Relaxed structures: Im-3m Nb(100) on Fm-3m GeTe(100)

8 cells of Nb(100) on 5 of GeTe(100), with [011] along [01-3]; the film is strained by +0.9% and +0.9% in the plane and −0.9% along its normal. The learned potential PET-MAD placed the film on the substrate, for up to three pairs of terminations. DFT then relaxed up to 6 Å on each side of the interface, with the rest of the substrate held and the rest of the film rigid, and the same atoms of each slab alone.

The strained slab of Im-3m Nb(100) alone (Nb56), relaxed in r2SCAN+rVV10:
56
Lattice="4.2036 8.4071 0 -8.4071 4.2036 0 0 0 23.04" pbc="T T F"
Nb -3.127 2.104 6.78
Nb 0.026 3.155 6.78
Nb -7.33 4.206 6.78
Nb -4.178 5.256 6.78
Nb -1.025 6.307 6.78
Nb 2.128 7.358 6.78
Nb -5.229 8.409 6.78
Nb -2.076 9.46 6.78
Nb -1.025 1.056 8.222
Nb -5.229 3.157 8.222
Nb -2.076 4.208 8.222
Nb 1.077 5.259 8.222
Nb -6.28 6.31 8.222
Nb -3.127 7.361 8.222
Nb 0.026 8.412 8.222
Nb -4.178 10.514 8.222
Nb -3.126 2.107 9.88
Nb 0.026 3.158 9.88
Nb -7.33 4.209 9.88
Nb -4.177 5.26 9.88
Nb -1.025 6.311 9.88
Nb 2.128 7.362 9.88
Nb -5.228 8.412 9.88
Nb -2.075 9.463 9.88
Nb -1.022 1.057 11.517
Nb -5.226 3.159 11.517
Nb -2.073 4.21 11.517
Nb 1.08 5.261 11.517
Nb -6.276 6.311 11.517
Nb -3.124 7.362 11.517
Nb 0.029 8.413 11.517
Nb -4.175 10.515 11.517
Nb -3.122 2.109 13.165
Nb 0.03 3.16 13.165
Nb -7.326 4.211 13.165
Nb -4.173 5.262 13.165
Nb -1.021 6.313 13.165
Nb 2.132 7.364 13.165
Nb -5.224 8.415 13.165
Nb -2.071 9.465 13.165
Nb -1.023 1.056 14.817
Nb -5.226 3.157 14.817
Nb -2.074 4.208 14.817
Nb 1.079 5.259 14.817
Nb -6.277 6.31 14.817
Nb -3.125 7.361 14.817
Nb 0.028 8.412 14.817
Nb -4.176 10.514 14.817
Nb -3.127 2.103 16.26
Nb 0.026 3.153 16.26
Nb -7.33 4.204 16.26
Nb -4.178 5.255 16.26
Nb -1.025 6.306 16.26
Nb 2.128 7.357 16.26
Nb -5.228 8.408 16.26
Nb -2.076 9.459 16.26
